Relaxed structures from a DFT study of CH3CH2CH2CH2 adsorbed on Mo(110)

They can include metastable forms and reference structures, such as a clean host or a free molecule. Learned potentials proposed many of the starting structures, and made any amorphous part.

A slab (C4H9Mo64), relaxed in rev-vdW-DF2 with the first 32 atoms held:
77
Lattice="10.9074 0 0 -3.6358 10.2836 0 0 0 25" pbc="T T F"
Mo 0 0 6
Mo 2.727 0 6
Mo 5.454 0 6
Mo 8.181 0 6
Mo -0.909 2.571 6
Mo 1.818 2.571 6
Mo 4.545 2.571 6
Mo 7.272 2.571 6
Mo -1.818 5.142 6
Mo 0.909 5.142 6
Mo 3.636 5.142 6
Mo 6.363 5.142 6
Mo -2.727 7.713 6
Mo 0 7.713 6
Mo 2.727 7.713 6
Mo 5.454 7.713 6
Mo 0.909 1.285 8.226
Mo 3.636 1.285 8.226
Mo 6.363 1.285 8.226
Mo 9.089 1.285 8.226
Mo 0 3.856 8.226
Mo 2.727 3.856 8.226
Mo 5.454 3.856 8.226
Mo 8.181 3.856 8.226
Mo -0.909 6.427 8.226
Mo 1.818 6.427 8.226
Mo 4.545 6.427 8.226
Mo 7.272 6.427 8.226
Mo -1.818 8.998 8.226
Mo 0.909 8.998 8.226
Mo 3.636 8.998 8.226
Mo 6.363 8.998 8.226
Mo 0.001 -0.001 10.468
Mo 2.729 0.004 10.468
Mo 5.457 0 10.463
Mo -0.907 2.569 10.458
Mo 1.803 2.566 10.45
Mo 4.536 2.58 10.47
Mo 7.267 2.574 10.461
Mo -1.818 5.139 10.463
Mo 0.909 5.136 10.462
Mo 3.643 5.137 10.464
Mo 6.352 5.147 10.471
Mo 0.001 7.713 10.458
Mo 2.733 7.714 10.463
Mo 5.454 7.727 10.452
Mo 8.179 7.709 10.468
Mo 4.548 10.282 10.457
Mo 0.907 1.296 12.606
Mo 3.628 1.266 12.586
Mo 6.373 1.254 12.574
Mo 9.092 1.284 12.596
Mo 0.023 3.863 12.607
Mo 2.718 3.884 12.628
Mo 8.211 3.861 12.575
Mo -0.915 6.431 12.611
Mo 4.521 6.422 12.633
Mo 7.288 6.44 12.589
Mo 1.751 6.475 12.585
Mo -1.82 8.999 12.601
Mo 0.904 9.003 12.611
Mo 3.636 8.974 12.607
Mo 6.352 8.995 12.606
Mo 5.451 3.856 12.688
C 4.243 4.696 14.394
H 6.088 3.389 14.518
H 3.2 4.35 14.682
H 4.252 5.788 14.697
C 5.273 3.911 15.191
H 3.982 2.208 15.433
H 6.319 1.343 15.725
H 5.912 4.59 15.778
C 4.711 2.775 16.044
C 5.791 1.832 16.563
H 4.144 3.219 16.881
H 5.359 1.037 17.185
H 6.542 2.369 17.163

A slab (C4H9Mo64), relaxed in rev-vdW-DF2 with the first 32 atoms held:
77
Lattice="10.9074 0 0 -3.6358 10.2836 0 0 0 25" pbc="T T F"
Mo 0 0 6
Mo 2.727 0 6
Mo 5.454 0 6
Mo 8.181 0 6
Mo -0.909 2.571 6
Mo 1.818 2.571 6
Mo 4.545 2.571 6
Mo 7.272 2.571 6
Mo -1.818 5.142 6
Mo 0.909 5.142 6
Mo 3.636 5.142 6
Mo 6.363 5.142 6
Mo -2.727 7.713 6
Mo 0 7.713 6
Mo 2.727 7.713 6
Mo 5.454 7.713 6
Mo 0.909 1.285 8.226
Mo 3.636 1.285 8.226
Mo 6.363 1.285 8.226
Mo 9.089 1.285 8.226
Mo 0 3.856 8.226
Mo 2.727 3.856 8.226
Mo 5.454 3.856 8.226
Mo 8.181 3.856 8.226
Mo -0.909 6.427 8.226
Mo 1.818 6.427 8.226
Mo 4.545 6.427 8.226
Mo 7.272 6.427 8.226
Mo -1.818 8.998 8.226
Mo 0.909 8.998 8.226
Mo 3.636 8.998 8.226
Mo 6.363 8.998 8.226
Mo 0.001 -0.001 10.457
Mo 2.732 0.002 10.46
Mo 5.454 0.014 10.453
Mo -0.908 2.572 10.47
Mo 1.82 2.572 10.463
Mo 4.547 2.571 10.457
Mo 7.272 2.57 10.468
Mo 3.631 5.145 10.46
Mo 6.365 5.14 10.457
Mo 9.076 5.136 10.452
Mo 0.902 5.152 10.473
Mo 0.007 7.708 10.464
Mo 2.716 7.718 10.475
Mo 5.454 7.711 10.461
Mo 8.181 7.706 10.461
Mo 4.541 10.279 10.47
Mo 0.904 1.29 12.61
Mo 3.637 1.261 12.608
Mo 6.352 1.291 12.6
Mo 9.089 1.292 12.601
Mo -0.004 3.837 12.591
Mo 2.731 3.827 12.575
Mo 5.455 3.855 12.598
Mo 8.18 3.869 12.606
Mo 4.576 6.422 12.569
Mo 7.295 6.435 12.609
Mo -0.914 6.453 12.63
Mo -1.885 9.046 12.586
Mo 0.87 8.995 12.624
Mo 3.65 9.006 12.6
Mo 6.365 9.002 12.603
Mo 1.819 6.434 12.692
C 0.601 7.277 14.399
H 2.514 6.098 14.571
H -0.438 6.923 14.686
H 0.587 8.373 14.689
C 1.635 6.518 15.219
H 3.925 8.247 15.182
H 2.498 9.296 15.452
H 1.182 5.599 15.619
C 3.134 8.523 15.911
C 2.343 7.293 16.343
H 3.644 8.987 16.768
H 3.015 6.59 16.862
H 1.57 7.587 17.075

A slab (C4H9Mo64), relaxed in rev-vdW-DF2 with the first 32 atoms held:
77
Lattice="10.9074 0 0 -3.6358 10.2836 0 0 0 25" pbc="T T F"
Mo 0 0 6
Mo 2.727 0 6
Mo 5.454 0 6
Mo 8.181 0 6
Mo -0.909 2.571 6
Mo 1.818 2.571 6
Mo 4.545 2.571 6
Mo 7.272 2.571 6
Mo -1.818 5.142 6
Mo 0.909 5.142 6
Mo 3.636 5.142 6
Mo 6.363 5.142 6
Mo -2.727 7.713 6
Mo 0 7.713 6
Mo 2.727 7.713 6
Mo 5.454 7.713 6
Mo 0.909 1.285 8.226
Mo 3.636 1.285 8.226
Mo 6.363 1.285 8.226
Mo 9.089 1.285 8.226
Mo 0 3.856 8.226
Mo 2.727 3.856 8.226
Mo 5.454 3.856 8.226
Mo 8.181 3.856 8.226
Mo -0.909 6.427 8.226
Mo 1.818 6.427 8.226
Mo 4.545 6.427 8.226
Mo 7.272 6.427 8.226
Mo -1.818 8.998 8.226
Mo 0.909 8.998 8.226
Mo 3.636 8.998 8.226
Mo 6.363 8.998 8.226
Mo 0.003 0.004 10.469
Mo 8.18 0.001 10.457
Mo -0.91 2.573 10.462
Mo 1.829 2.566 10.471
Mo 4.538 2.576 10.463
Mo 7.271 2.577 10.463
Mo -1.82 5.144 10.458
Mo 0.914 5.138 10.461
Mo 3.644 5.133 10.472
Mo 6.377 5.148 10.451
Mo -2.727 7.713 10.468
Mo -0.003 7.713 10.458
Mo 2.724 7.712 10.463
Mo 5.451 7.71 10.468
Mo -0.909 10.268 10.45
Mo 1.812 10.282 10.462
Mo 6.432 1.237 12.584
Mo 0.894 1.274 12.588
Mo 3.664 1.287 12.627
Mo 9.095 1.282 12.611
Mo 5.457 3.831 12.631
Mo 8.158 3.849 12.608
Mo -0.031 3.854 12.572
Mo -0.91 6.428 12.597
Mo 4.551 6.447 12.589
Mo 7.273 6.415 12.606
Mo 1.813 6.457 12.576
Mo -1.807 9 12.606
Mo 0.908 9.022 12.607
Mo 3.641 8.993 12.611
Mo 6.365 8.996 12.601
Mo 2.727 3.855 12.692
C 3.938 2.994 14.383
H 2.08 4.271 14.545
H 3.959 1.892 14.664
H 4.972 3.355 14.682
C 2.87 3.704 15.203
H 1.639 1.962 15.489
H 3.313 4.542 15.766
C 2.034 2.793 16.104
H 1.156 3.353 16.465
H 3.694 1.645 16.946
C 2.835 2.245 17.283
H 2.207 1.599 17.913
H 3.221 3.06 17.913

A slab (C4H9Mo64), relaxed in rev-vdW-DF2 with the first 32 atoms held:
77
Lattice="10.9074 0 0 -3.6358 10.2836 0 0 0 25" pbc="T T F"
Mo 0 0 6
Mo 2.727 0 6
Mo 5.454 0 6
Mo 8.181 0 6
Mo -0.909 2.571 6
Mo 1.818 2.571 6
Mo 4.545 2.571 6
Mo 7.272 2.571 6
Mo -1.818 5.142 6
Mo 0.909 5.142 6
Mo 3.636 5.142 6
Mo 6.363 5.142 6
Mo -2.727 7.713 6
Mo 0 7.713 6
Mo 2.727 7.713 6
Mo 5.454 7.713 6
Mo 0.909 1.285 8.226
Mo 3.636 1.285 8.226
Mo 6.363 1.285 8.226
Mo 9.089 1.285 8.226
Mo 0 3.856 8.226
Mo 2.727 3.856 8.226
Mo 5.454 3.856 8.226
Mo 8.181 3.856 8.226
Mo -0.909 6.427 8.226
Mo 1.818 6.427 8.226
Mo 4.545 6.427 8.226
Mo 7.272 6.427 8.226
Mo -1.818 8.998 8.226
Mo 0.909 8.998 8.226
Mo 3.636 8.998 8.226
Mo 6.363 8.998 8.226
Mo 0.013 0.005 10.452
Mo 2.724 0.003 10.457
Mo 1.817 2.571 10.467
Mo 4.542 2.572 10.458
Mo 7.269 2.57 10.463
Mo 9.996 2.568 10.468
Mo -1.818 5.143 10.458
Mo 0.912 5.145 10.468
Mo 3.636 5.126 10.451
Mo 6.357 5.14 10.462
Mo -2.728 7.719 10.463
Mo -0.001 7.715 10.463
Mo 2.738 7.708 10.47
Mo 5.447 7.718 10.464
Mo 1.823 10.28 10.461
Mo 4.554 10.275 10.471
Mo 0.91 1.274 12.607
Mo 3.634 1.287 12.596
Mo 6.358 1.316 12.575
Mo 9.096 1.305 12.589
Mo 0.002 3.854 12.601
Mo 2.738 3.857 12.606
Mo 5.453 3.88 12.607
Mo 8.186 3.852 12.611
Mo -0.903 6.424 12.611
Mo 1.802 6.414 12.587
Mo 4.574 6.428 12.627
Mo 7.339 6.38 12.585
Mo -1.841 8.991 12.608
Mo 0.876 8.997 12.574
Mo 6.366 8.974 12.633
Mo 3.637 8.995 12.688
C 4.833 8.136 14.393
H 2.984 9.437 14.519
H 4.854 7.037 14.682
H 5.86 8.508 14.697
C 3.751 8.846 15.191
H 2.57 7.067 15.438
H 0.988 8.992 15.749
H 4.179 9.678 15.775
C 2.87 7.94 16.049
C 1.631 8.65 16.58
H 3.483 7.547 16.879
H 1.027 7.981 17.208
H 1.898 9.534 17.18

A slab (C4H9Mo64), relaxed in rev-vdW-DF2 with the first 32 atoms held:
77
Lattice="10.9074 0 0 -3.6358 10.2836 0 0 0 25" pbc="T T F"
Mo 0 0 6
Mo 2.727 0 6
Mo 5.454 0 6
Mo 8.181 0 6
Mo -0.909 2.571 6
Mo 1.818 2.571 6
Mo 4.545 2.571 6
Mo 7.272 2.571 6
Mo -1.818 5.142 6
Mo 0.909 5.142 6
Mo 3.636 5.142 6
Mo 6.363 5.142 6
Mo -2.727 7.713 6
Mo 0 7.713 6
Mo 2.727 7.713 6
Mo 5.454 7.713 6
Mo 0.909 1.285 8.226
Mo 3.636 1.285 8.226
Mo 6.363 1.285 8.226
Mo 9.089 1.285 8.226
Mo 0 3.856 8.226
Mo 2.727 3.856 8.226
Mo 5.454 3.856 8.226
Mo 8.181 3.856 8.226
Mo -0.909 6.427 8.226
Mo 1.818 6.427 8.226
Mo 4.545 6.427 8.226
Mo 7.272 6.427 8.226
Mo -1.818 8.998 8.226
Mo 0.909 8.998 8.226
Mo 3.636 8.998 8.226
Mo 6.363 8.998 8.226
Mo 5.453 0.001 10.462
Mo 8.181 -0.001 10.459
Mo 10.905 0 10.463
Mo -0.905 2.572 10.452
Mo 1.82 2.574 10.466
Mo 4.545 2.558 10.455
Mo 7.27 2.567 10.464
Mo 0.913 5.145 10.454
Mo 3.643 5.138 10.474
Mo 6.362 5.145 10.461
Mo 9.084 5.15 10.472
Mo -2.719 7.72 10.457
Mo 0.002 7.714 10.464
Mo 2.726 7.715 10.455
Mo 5.465 7.705 10.475
Mo -0.911 10.282 10.473
Mo 0.91 1.286 12.6
Mo 3.643 1.292 12.605
Mo 6.363 1.297 12.609
Mo 9.093 1.283 12.608
Mo 8.248 3.8 12.581
Mo 0.006 3.854 12.613
Mo 2.712 3.868 12.587
Mo 5.504 3.852 12.629
Mo -0.893 6.42 12.58
Mo 1.829 6.428 12.612
Mo 4.492 6.483 12.621
Mo -1.829 8.995 12.601
Mo 0.908 8.997 12.594
Mo 3.631 9.014 12.607
Mo 6.361 9.019 12.598
Mo 7.239 6.414 12.71
C 5.776 5.567 14.341
H 7.931 6.37 14.535
H 5.545 4.478 14.614
H 4.867 6.122 14.729
C 7 5.987 15.152
H 7.805 3.996 15.315
H 6.769 6.87 15.769
H -1.224 5.568 15.892
C 7.627 4.866 15.984
C 8.933 5.282 16.648
H 6.89 4.531 16.734
H -1.551 4.458 17.238
H -2.123 6.142 17.32
